Relaxed structures from a DFT study of the Al vacancy on Al-terminated θ-CuAl2(211)

They can include metastable forms and reference structures, such as a clean host or a free molecule. Learned potentials proposed many of the starting structures, and made any amorphous part.

A slab (Al63Cu28), relaxed in r2SCAN with the first 32 atoms held:
91
Lattice="11.0825 -7.5683 0 8.4187 7.5683 0 0 0 23" pbc="T T F"
Cu 5.617 -3.674 6.5
Cu 10.492 -3.674 6.5
Cu 15.367 -3.674 6.5
Cu 9.16 3.895 6.5
Al 1.842 0.424 6.713
Al 6.718 0.424 6.713
Al 11.593 0.424 6.713
Al 16.468 0.424 6.713
Al 4.36 -1.512 7.033
Al 9.235 -1.512 7.033
Al 14.111 -1.512 7.033
Al 7.904 6.056 7.033
Al 8.054 -4.106 7.138
Al 12.93 -4.106 7.138
Al 6.722 3.463 7.138
Al 11.598 3.463 7.138
Al 10.572 -6.042 7.459
Al 4.365 1.526 7.459
Al 9.24 1.526 7.459
Al 14.115 1.526 7.459
Cu 6.798 -1.944 7.671
Cu 11.673 -1.944 7.671
Cu 16.548 -1.944 7.671
Cu 10.341 5.624 7.671
Cu 3.104 -0.215 8.843
Cu 7.979 -0.215 8.843
Cu 12.854 -0.215 8.843
Cu 17.73 -0.215 8.843
Al 5.537 -3.685 9.055
Al 10.412 -3.685 9.055
Al 15.287 -3.685 9.055
Al 9.08 3.884 9.055
Al 11.615 1.916 9.334
Al 16.509 1.929 9.346
Al 12.965 -5.632 9.355
Al 5.546 -0.615 9.434
Al 10.427 -0.623 9.433
Al 15.306 -0.618 9.433
Al 6.719 1.924 9.352
Al 9.097 6.956 9.425
Al 8.065 -2.582 9.739
Al 12.95 -2.584 9.727
Al 6.731 4.983 9.743
Al 11.607 4.989 9.743
Cu 10.542 -6.057 9.988
Cu 4.297 1.507 10.028
Cu 9.189 1.511 9.977
Cu 14.087 1.514 9.972
Cu 11.738 -4.318 11.138
Cu 10.367 3.231 11.145
Cu 6.843 -4.336 11.174
Cu 5.469 3.235 11.184
Al 3.066 -0.227 11.409
Al 7.94 -0.218 11.356
Al 12.812 -0.205 11.351
Al 17.708 -0.223 11.36
Al 9.282 -4.662 11.621
Al 5.59 -2.163 11.557
Al 15.324 -2.166 11.575
Al 10.47 -2.14 11.573
Al 7.908 2.903 11.605
Al 12.793 2.865 11.597
Al 9.143 5.443 11.583
Al 14.109 -4.782 11.782
Al 11.782 -6.641 12.176
Cu 12.922 -2.539 12.24
Al 5.577 0.889 12.198
Al 10.441 0.897 12.159
Al 15.332 0.89 12.155
Cu 8.049 -2.556 12.266
Cu 6.713 5.021 12.271
Cu 11.569 4.964 12.278
Cu 4.394 -0.933 13.491
Cu 9.213 -0.783 13.543
Cu 14.091 -0.797 13.531
Cu 7.925 6.763 13.558
Al 11.954 -4.378 13.744
Al 10.651 3.092 13.742
Al 5.756 3.186 13.747
Al 9.346 -6.206 13.819
Al 7.18 -4.475 13.751
Al 12.809 1.342 13.809
Al 7.92 1.381 13.814
Al 6.766 -1.117 13.867
Al 11.626 -1.149 13.882
Al 16.512 -1.102 13.863
Al 1.944 -0.996 13.872
Al 9.589 -3.251 14.101
Al 14.443 -3.245 14.138
Al 13.178 4.176 14.066
Al 8.286 4.258 14.074

A slab (Al63Cu28), relaxed in r2SCAN with the first 32 atoms held:
91
Lattice="11.0825 -7.5683 0 8.4187 7.5683 0 0 0 23" pbc="T T F"
Cu 5.617 -3.674 6.5
Cu 10.492 -3.674 6.5
Cu 15.367 -3.674 6.5
Cu 9.16 3.895 6.5
Al 1.842 0.424 6.713
Al 6.718 0.424 6.713
Al 11.593 0.424 6.713
Al 16.468 0.424 6.713
Al 4.36 -1.512 7.033
Al 9.235 -1.512 7.033
Al 14.111 -1.512 7.033
Al 7.904 6.056 7.033
Al 8.054 -4.106 7.138
Al 12.93 -4.106 7.138
Al 6.722 3.463 7.138
Al 11.598 3.463 7.138
Al 10.572 -6.042 7.459
Al 4.365 1.526 7.459
Al 9.24 1.526 7.459
Al 14.115 1.526 7.459
Cu 6.798 -1.944 7.671
Cu 11.673 -1.944 7.671
Cu 16.548 -1.944 7.671
Cu 10.341 5.624 7.671
Cu 3.104 -0.215 8.843
Cu 7.979 -0.215 8.843
Cu 12.854 -0.215 8.843
Cu 17.73 -0.215 8.843
Al 5.537 -3.685 9.055
Al 10.412 -3.685 9.055
Al 15.287 -3.685 9.055
Al 9.08 3.884 9.055
Al 12.961 -5.636 9.346
Al 6.739 1.941 9.344
Al 11.613 1.933 9.348
Al 16.486 1.912 9.333
Al 5.551 -0.617 9.43
Al 10.424 -0.606 9.424
Al 9.092 6.948 9.435
Al 15.303 -0.663 9.475
Al 8.067 -2.593 9.737
Al 12.95 -2.589 9.742
Al 6.72 4.986 9.773
Al 11.606 4.982 9.751
Cu 10.53 -6.055 9.975
Cu 4.321 1.521 9.982
Cu 9.187 1.521 9.997
Cu 14.076 1.513 9.977
Cu 6.837 -4.327 11.164
Cu 11.724 -4.324 11.157
Cu 5.496 3.243 11.189
Cu 10.367 3.249 11.174
Al 8.013 -0.282 11.345
Al 3.089 -0.221 11.371
Al 12.839 -0.235 11.357
Al 17.71 -0.239 11.365
Al 9.265 -4.668 11.582
Al 14.139 -4.645 11.633
Al 5.595 -2.152 11.566
Al 10.491 -2.133 11.555
Al 7.913 2.91 11.62
Al 12.794 2.885 11.611
Al 9.123 5.442 11.59
Al 15.334 -2.162 11.695
Al 11.803 -6.657 12.134
Al 5.632 0.823 12.075
Al 10.476 0.885 12.168
Al 15.336 0.925 12.155
Cu 8.061 -2.583 12.283
Cu 12.942 -2.56 12.281
Cu 11.568 4.992 12.307
Cu 6.679 4.993 12.379
Cu 4.4 -0.861 13.515
Cu 9.289 -0.869 13.543
Cu 14.11 -0.776 13.501
Cu 7.935 6.781 13.542
Al 12.212 -4.452 13.74
Al 5.91 2.964 13.731
Al 9.435 -6.144 13.813
Al 7.183 -4.452 13.758
Al 8.146 1.333 13.801
Al 12.819 1.322 13.821
Al 3.351 1.399 13.847
Al 10.677 3.076 13.774
Al 11.688 -1.235 13.919
Al 6.805 -1.09 13.857
Al 1.927 -1.005 13.858
Al 16.53 -0.947 13.863
Al 9.713 -3.353 14.045
Al 13.183 4.2 14.068
Al 8.329 4.292 14.109

A slab (Al63Cu28), relaxed in r2SCAN with the first 32 atoms held:
91
Lattice="11.0825 -7.5683 0 8.4187 7.5683 0 0 0 23" pbc="T T F"
Cu 5.617 -3.674 6.5
Cu 10.492 -3.674 6.5
Cu 15.367 -3.674 6.5
Cu 9.16 3.895 6.5
Al 1.842 0.424 6.713
Al 6.718 0.424 6.713
Al 11.593 0.424 6.713
Al 16.468 0.424 6.713
Al 4.36 -1.512 7.033
Al 9.235 -1.512 7.033
Al 14.111 -1.512 7.033
Al 7.904 6.056 7.033
Al 8.054 -4.106 7.138
Al 12.93 -4.106 7.138
Al 6.722 3.463 7.138
Al 11.598 3.463 7.138
Al 10.572 -6.042 7.459
Al 4.365 1.526 7.459
Al 9.24 1.526 7.459
Al 14.115 1.526 7.459
Cu 6.798 -1.944 7.671
Cu 11.673 -1.944 7.671
Cu 16.548 -1.944 7.671
Cu 10.341 5.624 7.671
Cu 3.104 -0.215 8.843
Cu 7.979 -0.215 8.843
Cu 12.854 -0.215 8.843
Cu 17.73 -0.215 8.843
Al 5.537 -3.685 9.055
Al 10.412 -3.685 9.055
Al 15.287 -3.685 9.055
Al 9.08 3.884 9.055
Al 12.947 -5.638 9.33
Al 16.482 1.914 9.306
Al 5.551 -0.612 9.443
Al 10.427 -0.575 9.384
Al 15.298 -0.602 9.396
Al 6.734 1.952 9.378
Al 11.619 1.955 9.357
Al 9.093 6.956 9.416
Al 8.072 -2.597 9.725
Al 12.934 -2.605 9.762
Al 6.712 4.978 9.789
Al 11.605 4.99 9.77
Cu 10.532 -6.048 9.945
Cu 4.317 1.537 9.991
Cu 9.194 1.53 10.01
Cu 14.064 1.508 9.993
Cu 6.838 -4.33 11.132
Cu 11.675 -4.319 11.196
Cu 10.376 3.269 11.204
Al 8.038 -0.295 11.348
Cu 5.454 3.243 11.293
Al 12.866 -0.274 11.364
Al 3.135 -0.229 11.352
Al 17.696 -0.216 11.361
Al 9.236 -4.697 11.523
Al 10.499 -2.107 11.471
Al 15.325 -2.11 11.503
Al 5.62 -2.166 11.579
Al 7.927 2.926 11.644
Al 12.804 2.891 11.641
Al 9.142 5.481 11.58
Al 14.041 -4.735 11.652
Al 11.797 -6.655 12.053
Al 5.722 0.831 12.082
Al 10.509 0.874 12.175
Al 15.328 0.91 12.186
Cu 8.104 -2.619 12.283
Cu 12.908 -2.626 12.357
Cu 6.707 5.014 12.387
Cu 11.568 5.02 12.357
Cu 4.459 -0.854 13.521
Cu 9.307 -0.931 13.517
Cu 14.14 -0.877 13.541
Cu 7.947 6.859 13.534
Al 7.151 -4.412 13.727
Al 9.301 -6.13 13.831
Al 10.149 -3.482 13.771
Al 1.965 -0.803 13.832
Al 8.242 1.291 13.814
Al 12.91 1.332 13.835
Al 3.707 1.463 13.83
Al 6.135 2.952 13.848
Al 10.711 3.049 13.809
Al 14.827 -3.324 13.906
Al 6.846 -1.161 13.866
Al 11.69 -1.115 13.888
Al 16.553 -0.994 13.877
Al 13.173 4.229 14.112
Al 8.458 4.404 14.111

A slab (Al63Cu28), relaxed in r2SCAN with the first 32 atoms held:
91
Lattice="11.0825 -7.5683 0 8.4187 7.5683 0 0 0 23" pbc="T T F"
Cu 5.617 -3.674 6.5
Cu 10.492 -3.674 6.5
Cu 15.367 -3.674 6.5
Cu 9.16 3.895 6.5
Al 1.842 0.424 6.713
Al 6.718 0.424 6.713
Al 11.593 0.424 6.713
Al 16.468 0.424 6.713
Al 4.36 -1.512 7.033
Al 9.235 -1.512 7.033
Al 14.111 -1.512 7.033
Al 7.904 6.056 7.033
Al 8.054 -4.106 7.138
Al 12.93 -4.106 7.138
Al 6.722 3.463 7.138
Al 11.598 3.463 7.138
Al 10.572 -6.042 7.459
Al 4.365 1.526 7.459
Al 9.24 1.526 7.459
Al 14.115 1.526 7.459
Cu 6.798 -1.944 7.671
Cu 11.673 -1.944 7.671
Cu 16.548 -1.944 7.671
Cu 10.341 5.624 7.671
Cu 3.104 -0.215 8.843
Cu 7.979 -0.215 8.843
Cu 12.854 -0.215 8.843
Cu 17.73 -0.215 8.843
Al 5.537 -3.685 9.055
Al 10.412 -3.685 9.055
Al 15.287 -3.685 9.055
Al 9.08 3.884 9.055
Al 12.937 -5.634 9.334
Al 6.754 1.921 9.348
Al 16.495 1.925 9.326
Al 5.555 -0.619 9.443
Al 15.302 -0.612 9.434
Al 11.612 1.918 9.353
Al 9.094 6.959 9.431
Al 10.416 -0.666 9.48
Al 12.94 -2.573 9.742
Al 6.737 4.98 9.711
Al 8.073 -2.585 9.758
Al 11.607 4.992 9.751
Cu 10.548 -6.048 9.993
Cu 4.315 1.512 9.982
Cu 9.203 1.502 9.99
Cu 14.056 1.507 9.968
Cu 6.824 -4.326 11.115
Cu 11.672 -4.277 11.2
Cu 5.518 3.222 11.154
Cu 10.388 3.234 11.162
Al 7.908 -0.259 11.354
Al 3.004 -0.182 11.369
Al 12.755 -0.195 11.381
Al 17.699 -0.229 11.362
Al 9.226 -4.721 11.601
Al 14.113 -4.634 11.557
Al 5.547 -2.163 11.583
Al 15.384 -2.14 11.577
Al 7.947 2.872 11.639
Al 9.14 5.434 11.569
Al 12.805 2.86 11.661
Al 10.498 -2.071 11.772
Al 15.27 0.839 12.073
Cu 12.958 -2.486 12.237
Al 5.558 0.882 12.153
Al 10.382 0.885 12.217
Cu 6.763 4.992 12.194
Al 11.733 -6.577 12.259
Cu 7.995 -2.619 12.346
Cu 11.545 5.022 12.293
Cu 4.282 -0.773 13.546
Cu 9.103 -0.84 13.523
Cu 7.824 6.779 13.553
Al 6.932 -4.524 13.686
Al 12.162 -4.265 13.77
Cu 14.625 -3.477 13.793
Al 13.963 -0.949 13.831
Al 17.369 1.17 13.804
Al 7.917 1.332 13.832
Al 3.139 1.46 13.844
Al 5.8 3.104 13.765
Al 10.572 3.139 13.758
Al 6.668 -1.125 13.891
Al 1.83 -1.009 13.871
Al 12.685 1.371 13.892
Al 9.592 -3.587 14.051
Al 16.56 -1.585 14.056
Al 8.234 4.326 14.128
Al 13.056 4.303 14.137

A slab (Al63Cu28), relaxed in r2SCAN with the first 32 atoms held:
91
Lattice="11.0825 -7.5683 0 8.4187 7.5683 0 0 0 23" pbc="T T F"
Cu 5.617 -3.674 6.5
Cu 10.492 -3.674 6.5
Cu 15.367 -3.674 6.5
Cu 9.16 3.895 6.5
Al 1.842 0.424 6.713
Al 6.718 0.424 6.713
Al 11.593 0.424 6.713
Al 16.468 0.424 6.713
Al 4.36 -1.512 7.033
Al 9.235 -1.512 7.033
Al 14.111 -1.512 7.033
Al 7.904 6.056 7.033
Al 8.054 -4.106 7.138
Al 12.93 -4.106 7.138
Al 6.722 3.463 7.138
Al 11.598 3.463 7.138
Al 10.572 -6.042 7.459
Al 4.365 1.526 7.459
Al 9.24 1.526 7.459
Al 14.115 1.526 7.459
Cu 6.798 -1.944 7.671
Cu 11.673 -1.944 7.671
Cu 16.548 -1.944 7.671
Cu 10.341 5.624 7.671
Cu 3.104 -0.215 8.843
Cu 7.979 -0.215 8.843
Cu 12.854 -0.215 8.843
Cu 17.73 -0.215 8.843
Al 5.537 -3.685 9.055
Al 10.412 -3.685 9.055
Al 15.287 -3.685 9.055
Al 9.08 3.884 9.055
Al 12.953 -5.632 9.345
Al 6.747 1.925 9.34
Al 11.612 1.912 9.344
Al 16.488 1.921 9.339
Al 5.549 -0.616 9.438
Al 15.3 -0.618 9.432
Al 9.094 6.963 9.427
Al 10.423 -0.661 9.474
Al 8.072 -2.584 9.741
Al 6.735 4.986 9.737
Al 11.607 4.98 9.745
Al 12.945 -2.572 9.754
Cu 10.543 -6.038 9.987
Cu 4.322 1.517 9.983
Cu 9.199 1.499 9.983
Cu 14.06 1.499 9.987
Cu 6.818 -4.33 11.133
Cu 11.702 -4.283 11.176
Cu 5.516 3.246 11.153
Cu 10.374 3.225 11.16
Al 7.888 -0.228 11.349
Al 3.039 -0.224 11.354
Al 12.808 -0.236 11.403
Al 17.718 -0.224 11.352
Al 14.143 -4.671 11.609
Al 9.248 -4.639 11.585
Al 5.544 -2.166 11.57
Al 15.355 -2.134 11.575
Al 7.928 2.892 11.603
Al 9.126 5.427 11.553
Al 12.784 2.841 11.653
Al 10.519 -2.057 11.771
Al 15.334 0.896 12.139
Al 11.773 -6.637 12.182
Al 5.528 0.909 12.181
Al 10.422 0.857 12.165
Cu 7.994 -2.568 12.282
Cu 12.95 -2.557 12.29
Cu 6.72 5.008 12.279
Cu 11.552 4.99 12.286
Cu 4.3 -0.81 13.54
Cu 9.116 -0.811 13.515
Cu 14.141 -0.821 13.497
Cu 7.877 6.774 13.539
Al 7.027 -4.47 13.71
Al 11.984 -4.391 13.749
Al 5.79 3.128 13.743
Al 9.239 -6.204 13.796
Al 3.05 1.369 13.818
Al 7.92 1.352 13.806
Al 10.676 3.052 13.761
Al 1.854 -1.1 13.867
Al 6.689 -1.124 13.881
Al 16.512 -1.128 13.888
Al 12.809 1.238 13.852
Al 9.525 -3.408 14.089
Al 14.482 -3.313 14.092
Al 8.305 4.254 14.067
Al 13.11 4.271 14.108

A slab (Al63Cu28), relaxed in r2SCAN with the first 32 atoms held:
91
Lattice="11.0825 -7.5683 0 8.4187 7.5683 0 0 0 23" pbc="T T F"
Cu 5.617 -3.674 6.5
Cu 10.492 -3.674 6.5
Cu 15.367 -3.674 6.5
Cu 9.16 3.895 6.5
Al 1.842 0.424 6.713
Al 6.718 0.424 6.713
Al 11.593 0.424 6.713
Al 16.468 0.424 6.713
Al 4.36 -1.512 7.033
Al 9.235 -1.512 7.033
Al 14.111 -1.512 7.033
Al 7.904 6.056 7.033
Al 8.054 -4.106 7.138
Al 12.93 -4.106 7.138
Al 6.722 3.463 7.138
Al 11.598 3.463 7.138
Al 10.572 -6.042 7.459
Al 4.365 1.526 7.459
Al 9.24 1.526 7.459
Al 14.115 1.526 7.459
Cu 6.798 -1.944 7.671
Cu 11.673 -1.944 7.671
Cu 16.548 -1.944 7.671
Cu 10.341 5.624 7.671
Cu 3.104 -0.215 8.843
Cu 7.979 -0.215 8.843
Cu 12.854 -0.215 8.843
Cu 17.73 -0.215 8.843
Al 5.537 -3.685 9.055
Al 10.412 -3.685 9.055
Al 15.287 -3.685 9.055
Al 9.08 3.884 9.055
Al 12.946 -5.628 9.343
Al 6.738 1.933 9.348
Al 11.611 1.912 9.334
Al 16.504 1.933 9.346
Al 5.548 -0.606 9.424
Al 15.299 -0.62 9.436
Al 9.094 6.951 9.43
Al 10.428 -0.663 9.475
Al 8.074 -2.588 9.742
Al 11.61 4.976 9.737
Al 12.928 -2.582 9.773
Al 6.73 4.982 9.751
Cu 10.527 -6.047 9.982
Cu 4.311 1.52 9.998
Cu 9.2 1.513 9.977
Cu 14.073 1.513 9.976
Cu 6.849 -4.324 11.158
Cu 11.704 -4.326 11.188
Cu 5.492 3.249 11.174
Cu 10.38 3.241 11.164
Al 3.137 -0.282 11.346
Al 7.962 -0.234 11.356
Al 12.834 -0.239 11.366
Al 17.714 -0.221 11.37
Al 14.12 -4.659 11.621
Al 9.264 -4.644 11.633
Al 5.615 -2.132 11.555
Al 15.329 -2.126 11.59
Al 7.918 2.884 11.611
Al 12.809 2.9 11.582
Al 9.138 5.416 11.566
Al 10.458 -2.163 11.694
Al 11.837 -6.746 12.074
Al 15.345 0.913 12.138
Al 5.599 0.885 12.169
Al 10.459 0.925 12.156
Cu 8.066 -2.559 12.279
Cu 6.692 4.992 12.307
Cu 11.604 4.985 12.283
Cu 12.886 -2.576 12.379
Cu 4.413 -0.871 13.544
Cu 9.233 -0.777 13.502
Cu 14.141 -0.787 13.543
Cu 7.943 6.706 13.516
Al 12.117 -4.606 13.73
Al 7.343 -4.449 13.741
Al 9.556 -6.171 13.844
Al 3.272 1.333 13.802
Al 7.94 1.321 13.822
Al 12.971 1.422 13.814
Al 5.8 3.077 13.773
Al 10.725 3.117 13.758
Al 6.813 -1.238 13.92
Al 1.93 -1.09 13.857
Al 11.653 -0.951 13.864
Al 16.551 -1.006 13.857
Al 13.257 4.213 14.044
Al 14.535 -3.276 14.11
Al 8.307 4.2 14.068
